Relaxed point defects in CdCaO2 (I41/amd)

Each is one defect in a periodic cell, named by the atoms that it adds and removes. Nearby atoms may have rearranged, and its site needn't be the most stable one. Unless it was free, the lattice is the bulk crystal's, which may come from another functional.

One O vacancy (Ca16Cd16O31, charge +2), loosely relaxed in r2SCAN:
63
Lattice="-9.519 0 0 0 -9.519 0 -4.7595 -4.7595 9.4305" pbc="T T T"
O -7.211 -9.517 0.029
O -2.308 -9.517 0.031
O -9.519 -7.193 0.031
O -4.76 -7.171 0.035
O -7.157 -4.757 0.001
Cd -4.759 -4.759 0
O -2.36 -4.757 -0.001
O -9.52 -2.322 0.038
O -4.76 -2.344 0.034
O -4.759 -9.514 2.345
O -9.519 -4.76 2.343
O -4.76 -4.76 2.329
Ca -7.013 -9.519 2.357
Ca -2.507 -9.518 2.359
O -7.21 -7.177 2.361
O -2.309 -7.175 2.359
Cd -4.76 -7.113 2.357
Cd -9.519 -7.024 2.35
Ca -7.136 -4.759 2.355
Ca -2.384 -4.758 2.353
Cd -9.519 -2.495 2.352
Cd -4.76 -2.402 2.357
O -7.203 -2.343 2.36
O -2.315 -2.341 2.361
O -9.518 -11.854 4.661
Cd -7.14 -11.898 4.717
O -11.871 -9.518 4.693
O -7.17 -9.517 4.691
Ca -4.761 -9.518 4.743
O -9.518 -7.178 4.665
Cd -11.897 -7.138 4.716
Cd -7.141 -7.137 4.719
O -4.759 -7.146 4.675
O -11.888 -4.759 4.699
Ca -9.519 -4.758 4.718
O -7.149 -4.759 4.701
Ca -4.759 -4.758 4.699
O -4.76 -2.37 4.673
Cd -2.38 -2.38 4.716
Ca -9.52 -9.515 4.872
Ca -4.759 -11.898 7.048
Cd -11.897 -4.758 7.043
Cd -7.139 -4.757 7.045
O -4.759 -4.758 7.027
O -11.897 -11.902 7.064
Ca -9.519 -11.91 7.093
O -7.141 -11.902 7.063
Cd -11.91 -9.518 7.084
O -9.52 -9.519 7.115
Cd -7.13 -9.517 7.084
O -4.76 -9.516 7.08
O -11.898 -7.133 7.064
Ca -9.519 -7.127 7.091
O -7.141 -7.132 7.065
Ca -4.759 -7.134 7.05
O -9.519 -4.759 7.077
Cd -4.76 -4.758 9.295
Ca -11.904 -11.899 9.425
Ca -7.135 -11.899 9.423
Cd -4.759 -9.517 9.402
Ca -11.905 -7.135 9.424
Ca -7.136 -7.135 9.426
Cd -9.52 -4.757 9.4

One O vacancy (Ca16Cd16O31), loosely relaxed in r2SCAN:
63
Lattice="-9.519 0 0 0 -9.519 0 -4.7595 -4.7595 9.4305" pbc="T T T"
Cd -9.52 -9.517 0.221
Ca -7.057 -9.516 2.341
Ca -2.458 -9.519 2.345
Cd -9.521 -7.217 2.321
Cd -4.757 -7.113 2.348
Cd -4.761 -2.403 2.347
Cd -9.517 -2.313 2.319
O -4.758 -9.517 2.359
O -7.132 -7.149 2.357
O -2.386 -7.147 2.355
O -9.519 -4.761 2.358
Ca -7.151 -4.761 2.354
O -4.761 -4.757 2.368
Ca -2.37 -4.756 2.351
O -7.134 -2.369 2.354
O -2.385 -2.367 2.352
O -9.519 -11.879 4.694
O -7.157 -9.518 4.689
Ca -4.759 -9.518 4.727
O -2.366 -9.518 4.691
O -9.518 -7.153 4.696
Cd -7.142 -7.137 4.707
O -4.76 -7.135 4.707
Cd -2.376 -7.137 4.706
Ca -9.519 -4.755 4.697
O -7.138 -4.756 4.719
Ca -4.76 -4.758 4.729
O -2.382 -4.756 4.717
Cd -7.141 -2.378 4.707
O -4.759 -2.378 4.705
Cd -2.378 -2.379 4.707
Ca -9.521 -9.518 4.769
O -4.76 -9.516 7.041
O -9.521 -4.761 7.048
O -11.894 -11.892 7.061
Ca -9.52 -11.909 7.072
O -7.145 -11.893 7.058
Ca -4.76 -11.909 7.074
Cd -11.91 -9.518 7.074
O -9.519 -9.517 7.056
Cd -7.129 -9.517 7.071
O -11.895 -7.145 7.057
Ca -9.52 -7.129 7.074
O -7.143 -7.141 7.058
Ca -4.76 -7.127 7.072
Cd -11.916 -4.76 7.079
Cd -7.123 -4.759 7.079
O -4.758 -4.758 7.142
Ca -11.906 -11.895 9.423
O -9.519 -11.897 9.425
Ca -7.133 -11.894 9.42
O -4.761 -11.817 9.39
O -11.872 -9.517 9.426
Cd -9.518 -9.518 9.424
O -7.165 -9.516 9.423
Cd -4.758 -9.516 9.417
O -4.761 -7.211 9.391
Ca -11.905 -7.139 9.421
O -9.519 -7.137 9.425
Ca -7.135 -7.138 9.421
O -11.866 -4.76 9.425
Cd -9.518 -4.758 9.398
O -7.169 -4.757 9.425

One O vacancy (Ca16Cd16O31, charge +1, atomic moments summing to 0.5 μB), loosely relaxed in r2SCAN:
63
Lattice="-9.519 0 0 0 -9.519 0 -4.7595 -4.7595 9.4305" pbc="T T T"
O -7.162 -9.518 0.011
O -2.355 -9.517 0.01
O -4.759 -7.154 0.015
O 0 -7.136 -0.001
O -4.76 -2.361 0.014
O -0.001 -2.377 0.001
O -4.759 -9.517 2.349
Cd -9.52 -7.106 2.342
O -9.519 -4.76 2.35
O -4.76 -4.758 2.345
Cd -9.517 -2.414 2.341
Ca -7.054 -9.516 2.353
Ca -2.465 -9.519 2.352
O -7.166 -7.158 2.359
O -2.353 -7.157 2.358
Cd -4.758 -7.116 2.355
Ca -7.139 -4.759 2.356
Ca -2.381 -4.757 2.354
O -7.165 -2.358 2.358
Cd -4.76 -2.4 2.355
O -2.352 -2.357 2.357
O -9.519 -11.874 4.685
O -11.882 -9.518 4.696
O -7.16 -9.518 4.696
Ca -4.76 -9.518 4.731
O -9.519 -7.161 4.686
Cd -7.141 -7.138 4.714
O -4.76 -7.141 4.694
Cd -2.378 -7.138 4.713
Ca -9.519 -4.757 4.713
O -7.143 -4.757 4.711
Ca -4.76 -4.758 4.714
O -2.376 -4.758 4.709
Cd -7.14 -2.378 4.713
O -4.759 -2.374 4.694
Cd -2.379 -2.38 4.713
Ca -9.52 -9.518 4.8
O -11.896 -11.897 7.063
Ca -9.52 -11.909 7.081
O -7.143 -11.898 7.063
Ca -4.76 -11.9 7.064
Cd -11.908 -9.518 7.078
O -9.52 -9.518 7.081
Cd -7.132 -9.517 7.077
O -4.76 -9.516 7.066
O -11.897 -7.138 7.062
Ca -9.52 -7.128 7.082
O -7.142 -7.137 7.063
Ca -4.76 -7.133 7.062
Cd -11.901 -4.759 7.059
O -9.519 -4.76 7.069
Cd -7.136 -4.758 7.06
O -4.758 -4.757 7.079
Ca -11.903 -11.897 9.424
Ca -7.135 -11.897 9.423
O -11.899 -9.517 9.428
Cd -9.519 -9.518 9.426
O -7.139 -9.517 9.426
Cd -4.759 -9.517 9.409
Ca -11.904 -7.138 9.423
Ca -7.136 -7.138 9.424
Cd -9.518 -4.757 9.404
Cd -4.759 -4.757 9.417
